Relaxed structures: I4/mmm Ba2ZnN2(001) on P42/mnm SnO2(110)

5 cells of Ba2ZnN2(001) on 4 of SnO2(110), with [120] along [1-12]; the film is strained by +2.5% and −2.2% in the plane and +0.2% along its normal. The learned potential PET-MAD placed the film on the substrate, for up to three pairs of terminations. DFT then relaxed up to 6 Å on each side of the interface, with the rest of the substrate held and the rest of the film rigid, and the same atoms of each slab alone.

The interface (40 Ba, 40 N, 96 O, 48 Sn and 20 Zn atoms), relaxed in r2SCAN+rVV10:
244
Lattice="6.4097 6.7203 0 -6.4097 6.7203 0 0 0 60.48" pbc="T T F"
O -0.001 0 7.497
O -3.206 6.721 7.497
O -0.001 6.721 7.497
O 3.204 6.721 7.497
O -1.602 2.111 8.67
O 1.602 2.111 8.67
O -1.603 4.6 8.667
O 1.602 4.6 8.667
Sn -4.808 6.716 8.662
Sn -1.603 6.716 8.662
Sn 1.602 6.716 8.662
Sn 4.807 6.716 8.662
O -1.602 8.831 8.67
O 1.602 8.831 8.67
O -1.603 11.32 8.667
O 1.602 11.32 8.667
Sn -0.001 3.356 8.932
Sn -3.206 10.076 8.932
Sn -0.001 10.076 8.932
Sn 3.204 10.076 8.932
O -3.203 6.716 10.11
O 0.001 6.716 10.11
O 3.206 6.716 10.11
O 0.001 13.437 10.11
O -0.001 3.359 10.925
O 3.204 3.359 10.925
O 0 10.08 10.925
O 3.204 10.08 10.925
Sn -1.603 3.358 12.245
Sn 1.602 3.358 12.245
O -4.807 5.403 12.204
O -1.602 5.403 12.204
O 1.602 5.403 12.204
O 4.807 5.403 12.204
Sn -3.205 6.718 12.156
Sn 0 6.718 12.156
Sn 3.205 6.718 12.156
O -4.807 8.033 12.203
O -1.602 8.033 12.203
O 1.602 8.033 12.203
O 4.807 8.033 12.203
Sn -1.603 10.078 12.245
Sn 1.602 10.078 12.245
Sn 0 13.438 12.156
O -3.205 3.36 13.502
O 0 3.36 13.502
O 3.205 3.36 13.502
O 0 10.08 13.502
O 0 0 14.25
O -3.205 6.72 14.25
O 0 6.72 14.25
O 3.205 6.72 14.25
O -1.602 2.054 15.556
O 1.602 2.054 15.556
Sn -3.205 3.36 15.556
Sn 0 3.36 15.556
Sn 3.205 3.36 15.556
O -1.602 4.666 15.556
O 1.602 4.666 15.556
Sn -4.807 6.72 15.556
Sn -1.602 6.72 15.556
Sn 1.602 6.72 15.556
Sn 4.807 6.72 15.556
O -1.602 8.774 15.556
O 1.602 8.774 15.556
Sn 0 10.08 15.556
O -1.602 11.386 15.556
O 1.602 11.386 15.556
O 0 0 16.862
O -3.205 6.72 16.862
O 0 6.72 16.862
O 3.205 6.72 16.862
O -3.205 3.36 17.61
O 0 3.36 17.61
O 3.205 3.36 17.61
O 0 10.08 17.61
Sn 0 0 18.916
Sn -1.602 3.36 18.916
Sn 1.602 3.36 18.916
O -4.807 5.414 18.916
O -1.602 5.414 18.916
O 1.602 5.414 18.916
O 4.807 5.414 18.916
Sn -3.205 6.72 18.916
Sn 0 6.72 18.916
Sn 3.205 6.72 18.916
O -4.807 8.026 18.916
O -1.602 8.026 18.916
O 1.602 8.026 18.916
O 4.807 8.026 18.916
Sn -1.602 10.08 18.916
Sn 1.602 10.08 18.916
O -3.205 3.36 20.222
O 0 3.36 20.222
O 3.205 3.36 20.222
O 0 10.08 20.222
O 0 0 20.97
O -3.205 6.72 20.97
O 0 6.72 20.97
O 3.205 6.72 20.97
Sn -4.814 6.72 22.238
Sn -1.603 6.721 22.22
Sn 1.609 6.721 22.237
Sn 4.808 6.721 22.247
O -1.598 2.047 22.297
O 1.601 2.048 22.304
Sn -3.2 3.361 22.288
Sn 0.002 3.361 22.314
Sn 3.203 3.361 22.313
O -1.598 4.674 22.294
O 1.604 4.673 22.302
O -1.606 8.769 22.296
O 1.605 8.769 22.299
Sn -0.003 10.081 22.288
O -1.606 11.395 22.295
O 1.602 11.394 22.297
O -0.005 0.014 23.595
O -3.203 6.738 23.552
O -0.002 6.701 23.55
O 3.21 6.708 23.592
O -3.178 3.362 24.346
O -0.022 10.087 24.344
O 0.012 3.355 24.401
O 3.19 3.37 24.398
Sn -3.203 6.708 25.536
Sn -0.003 6.735 25.533
Sn 3.199 6.748 25.601
Sn 0.004 13.413 25.606
O -4.79 5.436 25.736
O 1.586 8.008 25.736
Sn 1.607 10.084 25.674
Sn -1.614 3.379 25.762
Sn 1.6 3.362 25.808
O -1.6 5.453 25.84
O -1.608 7.991 25.822
Sn -1.591 10.064 25.755
O 4.786 5.445 25.938
O 4.829 7.995 25.935
O 1.596 5.465 25.973
O -4.801 7.977 25.977
O 3.166 10.014 26.993
O 0.038 10.126 26.982
O -0.024 3.399 27.061
O -3.178 10.036 27.051
Ba 0.33 5.446 29.028
Ba -3.649 8.048 29.028
Ba -1.288 1.921 29.056
Ba 4.28 4.78 29.115
Ba 1.492 9.893 29.198
N -6.117 6.429 29.715
N 2.736 7.337 29.664
N 1.827 3.54 29.902
N -1.923 4.344 29.91
N -1.151 9.09 29.854
Zn 2.702 7.271 31.457
Zn 0.233 12.828 31.475
Zn 1.51 3.342 31.637
Zn -2.304 4.573 31.614
Zn -1.128 8.744 31.59
N 2.708 7.26 33.299
N 0.143 12.648 33.306
Ba -1.133 1.926 33.409
N 1.363 3.231 33.436
Ba 4.019 4.642 33.418
N -2.5 4.654 33.422
Ba 0.148 5.988 33.436
Ba -3.685 7.295 33.438
N -1.129 8.593 33.406
Ba 1.438 10.011 33.44
Ba 1.433 3.277 35.941
Ba -2.412 4.622 35.941
Ba 2.715 7.31 35.941
Ba -1.13 8.654 35.941
Ba 0.152 12.686 35.941
N -1.128 1.932 36.127
N 4 4.62 36.127
N 0.154 5.964 36.127
N -3.692 7.308 36.127
N 1.436 9.996 36.127
Zn -1.13 1.933 37.953
Zn 3.998 4.621 37.953
Zn 0.152 5.965 37.953
Zn -3.694 7.309 37.953
Zn 1.434 9.997 37.953
N -1.129 1.933 39.778
N 3.999 4.621 39.778
N 0.153 5.965 39.778
N -3.693 7.309 39.778
N 1.435 9.998 39.778
Ba 1.434 3.278 39.963
Ba -2.412 4.622 39.963
Ba 2.716 7.31 39.963
Ba -1.13 8.654 39.963
Ba 0.152 12.686 39.963
Ba -1.13 1.933 42.412
Ba 3.997 4.622 42.412
Ba 0.151 5.966 42.412
Ba -3.694 7.31 42.412
Ba 1.433 9.998 42.412
N 1.436 3.276 42.599
N -2.41 4.62 42.599
N 2.718 7.308 42.599
N -1.128 8.652 42.599
N 0.154 12.684 42.599
Zn 1.434 3.277 44.424
Zn -2.412 4.621 44.424
Zn 2.716 7.309 44.424
Zn -1.13 8.653 44.424
Zn 0.152 12.685 44.424
N 1.435 3.277 46.249
N -2.411 4.621 46.249
N 2.717 7.309 46.249
N -1.129 8.653 46.249
N 0.153 12.686 46.249
Ba -1.13 1.934 46.434
Ba 3.998 4.622 46.434
Ba 0.152 5.966 46.434
Ba -3.694 7.31 46.434
Ba 1.434 9.998 46.434
Ba 1.432 3.278 48.866
Ba -2.414 4.622 48.866
Ba 2.714 7.31 48.866
Ba -1.132 8.654 48.866
Ba 0.15 12.686 48.866
N -1.128 1.935 49.008
N 4 4.623 49.008
N 0.154 5.968 49.008
N -3.692 7.312 49.008
N 1.436 10 49.008
Zn -1.125 1.935 50.826
Zn 4.003 4.623 50.826
Zn 0.157 5.968 50.826
Zn -3.689 7.312 50.826
Zn 1.439 10 50.826
N -1.119 1.94 52.631
N 4.009 4.628 52.631
N 0.163 5.972 52.631
N -3.683 7.316 52.631
N 1.445 10.004 52.631
Ba 1.442 3.285 53.015
Ba -2.404 4.629 53.015
Ba 2.724 7.317 53.015
Ba -1.122 8.661 53.015
Ba 0.16 12.693 53.015

The strained slab of I4/mmm Ba2ZnN2(001) alone (40 Ba, 40 N and 20 Zn atoms), relaxed in r2SCAN+rVV10:
100
Lattice="6.4097 6.7203 0 -6.4097 6.7203 0 0 0 38.4" pbc="T T F"
Ba -1.119 1.719 7.434
Ba 4.009 4.407 7.434
Ba 0.163 5.75 7.434
Ba -3.683 7.095 7.434
Ba 1.445 9.782 7.434
N 1.442 2.618 7.784
N -2.403 3.963 7.784
N 2.725 6.652 7.784
N -1.122 7.994 7.785
N 0.16 12.026 7.784
Zn 1.421 3.093 9.534
Zn -2.425 4.437 9.534
Zn 2.703 7.125 9.534
Zn -1.143 8.469 9.534
Zn 0.139 12.501 9.534
N 1.393 3.373 11.329
N -2.452 4.717 11.329
N 2.675 7.405 11.329
N -1.17 8.749 11.329
N 0.112 12.781 11.329
Ba -1.145 1.876 11.499
Ba 3.983 4.564 11.499
Ba 0.138 5.908 11.499
Ba -3.708 7.252 11.499
Ba 1.419 9.941 11.499
Ba 1.415 3.246 13.938
Ba -2.431 4.59 13.938
Ba 2.697 7.278 13.938
Ba -1.149 8.622 13.938
Ba 0.133 12.654 13.938
N -1.146 1.9 14.124
N 3.981 4.588 14.124
N 0.135 5.932 14.124
N -3.71 7.276 14.124
N 1.417 9.964 14.124
Zn -1.148 1.901 15.95
Zn 3.98 4.589 15.95
Zn 0.134 5.933 15.95
Zn -3.712 7.277 15.95
Zn 1.416 9.965 15.95
N -1.147 1.901 17.775
N 3.98 4.589 17.775
N 0.135 5.934 17.775
N -3.711 7.278 17.775
N 1.416 9.966 17.775
Ba 1.415 3.246 17.96
Ba -2.431 4.59 17.96
Ba 2.697 7.278 17.96
Ba -1.149 8.622 17.96
Ba 0.133 12.654 17.96
Ba -1.149 1.902 20.409
Ba 3.979 4.59 20.409
Ba 0.133 5.934 20.409
Ba -3.713 7.278 20.409
Ba 1.415 9.966 20.409
N 1.417 3.244 20.596
N -2.428 4.588 20.596
N 2.699 7.276 20.596
N -1.146 8.62 20.596
N 0.135 12.652 20.596
Zn 1.416 3.245 22.421
Zn -2.43 4.589 22.421
Zn 2.698 7.277 22.421
Zn -1.148 8.621 22.421
Zn 0.134 12.653 22.421
N 1.417 3.245 24.246
N -2.429 4.59 24.246
N 2.698 7.278 24.246
N -1.147 8.622 24.246
N 0.134 12.654 24.246
Ba -1.149 1.902 24.431
Ba 3.979 4.59 24.431
Ba 0.133 5.934 24.431
Ba -3.712 7.278 24.431
Ba 1.415 9.966 24.431
Ba 1.413 3.246 26.863
Ba -2.433 4.59 26.863
Ba 2.695 7.278 26.863
Ba -1.151 8.623 26.863
Ba 0.131 12.655 26.863
N -1.147 1.904 27.005
N 3.981 4.592 27.005
N 0.135 5.936 27.005
N -3.71 7.28 27.005
N 1.417 9.968 27.005
Zn -1.143 1.904 28.822
Zn 3.984 4.592 28.822
Zn 0.138 5.936 28.822
Zn -3.707 7.28 28.822
Zn 1.42 9.968 28.822
N -1.137 1.908 30.628
N 3.991 4.596 30.628
N 0.145 5.94 30.628
N -3.701 7.284 30.628
N 1.427 9.972 30.628
Ba 1.423 3.253 31.011
Ba -2.422 4.597 31.011
Ba 2.705 7.285 31.011
Ba -1.14 8.629 31.011
Ba 0.142 12.661 31.011
